Relaxed structures: R-3 CaSnO3(01-12) on I-42d CuGaS2(101)

2 cells of CaSnO3(01-12) on 2 of CuGaS2(101), with [2-1-10] along [010]; the film is strained by −2.2% and −3.6% in the plane and +3.3% along its normal. The learned potential PET-MAD placed the film on the substrate, for up to three pairs of terminations. DFT then relaxed up to 6 Å on each side of the interface, with the rest of the substrate held and the rest of the film rigid, and the same atoms of each slab alone.

The interface (20 Ca, 20 Cu, 20 Ga, 60 O, 40 S and 20 Sn atoms), relaxed in r2SCAN+rVV10:
180
Lattice="5.3055 0 0 0 11.7306 0 0 0 57.6" pbc="T T F"
S 3.659 1.563 6.809
S 1.006 7.428 6.809
Cu 5.232 0.267 7.364
Cu 2.58 6.132 7.364
Cu 5.001 2.854 8.016
Cu 2.348 8.719 8.016
S 4.074 4.95 8.316
S 1.421 10.816 8.316
Ga 2.738 0.956 8.767
Ga 0.085 6.821 8.767
S 1.361 2.685 9.472
S 4.013 8.55 9.472
Ga 2.645 4.486 10.061
Ga 5.298 10.351 10.061
S 3.971 0.38 10.646
S 1.318 6.245 10.646
Cu 0.001 2.138 11.223
Cu 2.654 8.004 11.223
S 3.982 3.899 11.823
S 1.329 9.764 11.823
Cu 0 5.665 12.414
Cu 2.653 11.53 12.414
S 1.326 1.565 13.003
S 3.979 7.43 13.003
Ga 2.653 3.332 13.597
Ga 0 9.197 13.597
S 1.324 5.098 14.189
S 3.977 10.964 14.189
Ga 0 0.999 14.78
Ga 2.653 6.865 14.78
S 3.979 2.767 15.374
S 1.326 8.632 15.374
Cu 0 4.532 15.963
Cu 2.653 10.397 15.963
S 1.329 0.433 16.555
S 3.982 6.298 16.555
Cu 2.653 2.199 17.146
Cu 0 8.065 17.146
S 1.326 3.964 17.735
S 3.979 9.83 17.735
Ga 2.653 5.732 18.329
Ga 0 11.597 18.329
S 3.977 1.633 18.92
S 1.324 7.498 18.92
Ga 0 3.399 19.512
Ga 2.653 9.264 19.512
S 3.979 5.166 20.106
S 1.326 11.032 20.106
Cu 2.653 1.066 20.695
Cu 0 6.931 20.695
S 1.329 2.832 21.286
S 3.982 8.698 21.286
Cu 2.653 4.599 21.878
Cu 0 10.464 21.878
S 3.979 0.499 22.467
S 1.326 6.364 22.467
Ga 0 2.266 23.061
Ga 2.653 8.131 23.061
S 3.977 4.032 23.652
S 1.324 9.898 23.652
Ga 0 5.807 24.232
Ga 2.644 11.667 24.24
S 1.292 1.677 24.848
S 3.952 7.535 24.864
Cu 2.595 3.467 25.382
Cu 5.279 9.309 25.405
S 1.317 5.252 25.998
S 3.95 11.064 26.022
Cu 5.269 1.098 26.619
Cu 2.733 6.941 26.741
S 3.89 2.838 27.149
S 1.332 8.715 27.144
Ga 5.196 4.66 27.683
Ga 2.595 10.488 27.764
S 1.196 0.438 28.427
S 4.066 6.441 28.593
Ga 2.445 2.296 28.841
Ga 0.248 8.18 29.047
S 1.156 4.032 29.375
S 3.924 9.829 29.533
O 3.125 1.815 30.513
O 1.349 7.738 30.477
Ca 4.957 0.26 31.13
Ca 0.076 6.012 31.29
Sn 2.538 8.985 31.647
O 1.021 10.293 31.74
Sn 2.94 3.052 32.054
O 1.456 4.372 32.122
O 4.114 7.815 32.361
O 4.076 4.614 32.55
O 3.704 10.48 32.528
O 4.521 1.947 32.785
Sn 5.246 9.421 33.362
O 1.649 8.291 33.492
Sn 0.229 3.552 33.606
Ca 2.726 6.152 33.609
Ca 2.645 0.225 33.779
O 1.937 2.405 33.77
O 0.725 5.422 34.328
O 0.655 11.169 34.255
O 4.535 9.284 35.356
O 4.654 3.443 35.475
O 3.441 6.303 35.813
Ca 2.45 8.483 35.797
O 3.466 0.44 35.864
Ca 2.599 2.629 35.986
Sn 5.214 5.364 36.142
Sn 5.219 11.182 36.108
O 0.97 1.055 36.836
O 0.97 6.921 36.836
O 1.496 4.304 37.013
O 1.496 10.169 37.013
Sn 2.556 0.018 37.743
Sn 2.556 5.883 37.743
Ca 5.241 2.738 37.904
Ca 5.241 8.603 37.904
O 4.318 4.92 38.006
O 4.318 10.785 38.006
O 3.182 1.932 38.315
O 3.182 7.797 38.315
O 1.934 0.035 39.709
O 1.934 5.9 39.709
O 0.8 2.912 40.02
O 0.8 8.777 40.02
Ca 5.184 5.092 40.122
Ca 5.184 10.957 40.122
Sn 2.562 1.947 40.282
Sn 2.562 7.812 40.282
O 3.623 3.526 41.011
O 3.623 9.392 41.011
O 4.149 0.91 41.188
O 4.149 6.775 41.188
Sn 5.209 2.489 41.918
Sn 5.209 8.354 41.918
Ca 2.588 5.209 42.079
Ca 2.588 11.074 42.079
O 1.665 1.525 42.18
O 1.665 7.39 42.18
O 0.529 4.402 42.49
O 0.529 10.268 42.49
O 4.587 2.505 43.884
O 4.587 8.371 43.884
O 3.453 5.383 44.195
O 3.453 11.248 44.195
Ca 2.531 1.698 44.297
Ca 2.531 7.563 44.297
Sn 5.215 4.418 44.457
Sn 5.215 10.283 44.457
O 0.97 0.132 45.186
O 0.97 5.997 45.186
O 1.496 3.38 45.363
O 1.496 9.246 45.363
Sn 2.543 4.955 46.105
Sn 2.543 10.821 46.105
Ca 5.203 1.824 46.202
Ca 5.203 7.689 46.202
O 4.316 4.008 46.353
O 4.316 9.874 46.353
O 3.17 0.999 46.685
O 3.17 6.864 46.685
O 1.904 4.956 48.062
O 1.904 10.821 48.062
O 0.724 1.98 48.264
O 0.724 7.845 48.264
Ca 5.101 4.217 48.509
Ca 5.101 10.082 48.509
Sn 2.486 1.019 48.636
Sn 2.486 6.885 48.636
O 3.487 2.636 49.371
O 3.487 8.501 49.371
O 4.054 0.027 49.639
O 4.054 5.892 49.639
Sn 5.192 1.639 50.122
Sn 5.192 7.504 50.122
O 1.522 0.542 50.463
Ca 2.416 4.314 50.548
O 1.522 6.407 50.463
Ca 2.416 10.179 50.548
O 0.395 3.402 50.81
O 0.395 9.268 50.81

The strained slab of R-3 CaSnO3(01-12) alone (20 Ca, 60 O and 20 Sn atoms), relaxed in r2SCAN+rVV10:
100
Lattice="5.3055 0 0 0 11.7306 0 0 0 33.6" pbc="T T F"
O 2.021 1.03 7.097
O 2.021 6.895 7.097
Ca 0.012 0.113 7.373
O 0.906 3.883 7.441
Ca 0.012 5.978 7.374
O 0.907 9.749 7.441
Sn 2.536 2.785 7.789
Sn 2.536 8.651 7.788
O 3.673 4.399 8.254
O 3.673 10.264 8.253
O 4.24 1.792 8.53
O 4.24 7.658 8.53
Sn 5.237 3.412 9.26
Sn 5.237 9.277 9.26
Ca 2.629 0.203 9.396
Ca 2.629 6.069 9.396
O 1.696 2.454 9.638
O 1.697 8.32 9.638
O 0.518 5.34 9.835
O 0.518 11.206 9.835
O 4.552 3.438 11.204
O 4.552 9.304 11.204
O 3.414 0.419 11.546
O 3.414 6.284 11.546
Ca 2.527 2.604 11.703
Ca 2.527 8.47 11.703
Sn 5.186 5.34 11.796
Sn 5.185 11.205 11.796
O 0.926 1.049 12.535
O 0.926 6.914 12.535
O 1.453 4.298 12.711
O 1.453 10.163 12.711
Sn 2.512 0.011 13.441
Sn 2.512 5.877 13.441
Ca 5.197 2.732 13.602
Ca 5.197 8.597 13.602
O 4.274 4.913 13.704
O 4.274 10.778 13.704
O 3.138 1.925 14.014
O 3.138 7.791 14.014
O 1.89 0.028 15.407
O 1.89 5.894 15.407
O 0.757 2.906 15.718
O 0.757 8.771 15.718
Ca 5.14 5.086 15.82
Ca 5.14 10.951 15.82
Sn 2.518 1.941 15.98
Sn 2.518 7.806 15.98
O 3.579 3.52 16.709
O 3.579 9.385 16.709
O 4.105 0.903 16.886
O 4.105 6.769 16.886
Sn 5.165 2.482 17.616
Sn 5.165 8.348 17.616
Ca 2.544 5.203 17.777
Ca 2.544 11.068 17.777
O 1.622 1.519 17.879
O 1.622 7.384 17.879
O 0.486 4.396 18.188
O 0.486 10.261 18.188
O 4.543 2.499 19.582
O 4.543 8.364 19.582
O 3.409 5.377 19.893
O 3.409 11.242 19.893
Ca 2.487 1.691 19.995
Ca 2.487 7.557 19.995
Sn 5.171 4.412 20.155
Sn 5.171 10.277 20.155
O 0.926 0.126 20.884
O 0.926 5.991 20.884
O 1.453 3.374 21.061
O 1.453 9.239 21.061
Sn 2.499 4.949 21.803
Sn 2.499 10.814 21.803
Ca 5.16 1.818 21.901
Ca 5.16 7.683 21.901
O 4.273 4.002 22.051
O 4.273 9.867 22.051
O 3.127 0.993 22.383
O 3.127 6.858 22.383
O 1.86 4.949 23.761
O 1.86 10.815 23.761
O 0.68 1.974 23.962
O 0.68 7.839 23.962
Ca 5.057 4.211 24.207
Ca 5.057 10.076 24.207
Sn 2.443 1.013 24.334
Sn 2.443 6.878 24.334
O 3.443 2.63 25.07
O 3.443 8.495 25.07
O 4.01 0.02 25.337
O 4.01 5.886 25.337
Sn 5.148 1.632 25.82
Sn 5.148 7.497 25.82
O 1.478 0.536 26.161
Ca 2.373 4.307 26.246
O 1.478 6.401 26.161
Ca 2.373 10.172 26.246
O 0.351 3.396 26.508
O 0.351 9.261 26.508

The interface (20 Ca, 20 Cu, 20 Ga, 60 O, 40 S and 20 Sn atoms), relaxed in r2SCAN+rVV10:
180
Lattice="5.3055 0 0 0 11.7306 0 0 0 57.6" pbc="T T F"
S 3.98 5.031 6.785
S 1.327 10.896 6.785
S 1.266 2.735 7.772
S 3.919 8.601 7.772
Ga 2.272 0.771 7.91
Ga 4.925 6.636 7.91
Ga 2.645 4.394 8.464
Ga 5.298 10.259 8.464
S 4.054 0.371 9.193
S 1.401 6.236 9.193
Cu 0.099 2.175 9.653
Cu 2.752 8.04 9.653
S 3.967 3.873 10.294
S 1.314 9.738 10.294
Cu 5.272 5.646 10.875
Cu 2.62 11.511 10.875
S 1.327 1.569 11.487
S 3.98 7.435 11.487
Ga 2.653 3.332 12.076
Ga 0 9.197 12.076
S 1.324 5.098 12.668
S 3.977 10.964 12.668
Ga 0 0.999 13.259
Ga 2.653 6.865 13.259
S 3.979 2.767 13.853
S 1.326 8.632 13.853
Cu 0 4.532 14.442
Cu 2.653 10.397 14.442
S 1.329 0.433 15.034
S 3.982 6.298 15.034
Cu 2.653 2.199 15.625
Cu 0 8.065 15.625
S 1.326 3.964 16.215
S 3.979 9.83 16.215
Ga 2.653 5.732 16.808
Ga 0 11.597 16.808
S 3.977 1.633 17.4
S 1.324 7.498 17.4
Ga 0 3.399 17.991
Ga 2.653 9.264 17.991
S 3.979 5.166 18.585
S 1.326 11.032 18.585
Cu 2.653 1.066 19.174
Cu 0 6.931 19.174
S 1.329 2.832 19.766
S 3.982 8.698 19.766
Cu 2.653 4.599 20.357
Cu 0 10.464 20.357
S 3.979 0.499 20.947
S 1.326 6.364 20.947
Ga 0 2.266 21.54
Ga 2.653 8.131 21.54
S 3.977 4.032 22.132
S 1.324 9.898 22.132
Ga 0 5.798 22.723
Ga 2.653 11.664 22.723
S 1.326 1.701 23.317
S 3.979 7.566 23.317
Cu 2.653 3.466 23.906
Cu 0 9.331 23.906
S 1.337 5.234 24.517
S 4.005 11.111 24.466
Cu 5.266 1.172 25.079
Cu 2.71 6.973 25.136
S 1.375 8.762 25.612
S 3.939 2.925 25.715
Ga 2.691 10.509 26.229
Ga 5.291 4.667 26.279
S 1.363 0.58 26.772
S 4.077 6.478 26.904
Ga 2.614 2.352 27.516
Ga 0.217 8.217 27.499
S 4.068 9.945 27.959
Cu 5.046 0.203 28.169
S 1.253 4.123 28.155
Cu 2.391 6.082 28.278
S 3.691 1.544 29.28
S 1.364 7.725 29.372
Cu 5 3.397 29.49
Cu 3.127 8.95 29.793
O 4.423 3.74 31.335
O 4.216 9.57 31.263
Ca 1.109 4.766 31.622
Ca 0.995 10.512 31.628
O 0.101 0.844 31.749
O 0.004 6.703 31.897
Sn 3.747 1.935 31.97
Sn 3.694 7.817 32.128
O 2.623 0.346 32.569
O 2.098 2.98 32.723
O 2.588 6.227 32.67
O 2.043 8.858 32.876
Sn 1.067 1.376 33.528
Sn 1.019 7.251 33.636
Ca 3.734 4.538 33.68
Ca 3.656 10.467 33.749
O 4.593 2.325 33.862
O 4.582 8.282 33.937
O 0.46 5.323 34.214
O 0.462 11.186 34.157
O 1.75 1.37 35.487
O 1.731 7.249 35.558
O 2.904 4.382 35.848
O 2.885 10.246 35.869
Ca 3.796 2.191 35.974
Ca 3.775 8.057 36.023
Sn 1.129 5.318 36.132
Sn 1.113 11.196 36.105
O 0.072 3.749 36.851
O 0.072 9.614 36.851
O 4.851 0.5 37.028
O 4.851 6.366 37.028
Sn 3.792 4.787 37.758
Sn 3.792 10.652 37.758
Ca 1.107 2.066 37.919
Ca 1.107 7.931 37.919
O 2.029 5.75 38.02
O 2.029 11.615 38.02
O 3.165 2.873 38.33
O 3.165 8.738 38.33
O 4.414 4.77 39.724
O 4.414 10.635 39.724
O 0.242 1.892 40.035
O 0.242 7.758 40.035
Ca 1.164 5.577 40.137
Ca 1.164 11.443 40.137
Sn 3.786 2.857 40.297
Sn 3.786 8.722 40.297
O 2.725 1.278 41.026
O 2.725 7.143 41.026
O 2.198 3.895 41.203
O 2.198 9.76 41.203
Sn 1.139 2.316 41.933
Sn 1.139 8.181 41.933
Ca 3.76 5.461 42.093
Ca 3.76 11.326 42.093
O 4.682 3.279 42.195
O 4.682 9.145 42.195
O 0.513 0.402 42.505
O 0.513 6.267 42.505
O 1.761 2.299 43.899
O 1.761 8.164 43.899
O 2.894 5.287 44.21
O 2.894 11.152 44.21
Ca 3.817 3.107 44.311
Ca 3.817 8.972 44.311
Sn 1.133 0.386 44.472
Sn 1.133 6.252 44.472
O 0.072 4.672 45.201
O 0.072 10.538 45.201
O 4.851 1.424 45.378
O 4.851 7.289 45.378
Sn 3.805 5.714 46.12
Sn 3.805 11.579 46.12
Ca 1.144 2.98 46.217
Ca 1.144 8.845 46.217
O 2.031 0.796 46.368
O 2.031 6.661 46.368
O 3.177 3.805 46.7
O 3.177 9.67 46.7
O 4.444 5.714 48.077
O 4.444 11.579 48.077
O 0.318 2.824 48.279
O 0.318 8.69 48.279
Ca 1.247 0.587 48.524
Ca 1.247 6.452 48.524
Sn 3.861 3.785 48.65
Sn 3.861 9.65 48.65
O 2.861 2.168 49.386
O 2.861 8.034 49.386
O 2.294 4.777 49.654
O 2.294 10.643 49.654
Sn 1.156 3.166 50.137
Sn 1.156 9.031 50.137
O 4.826 4.262 50.478
O 4.826 10.127 50.478
Ca 3.931 0.491 50.563
Ca 3.931 6.356 50.563
O 0.647 1.402 50.824
O 0.647 7.267 50.824
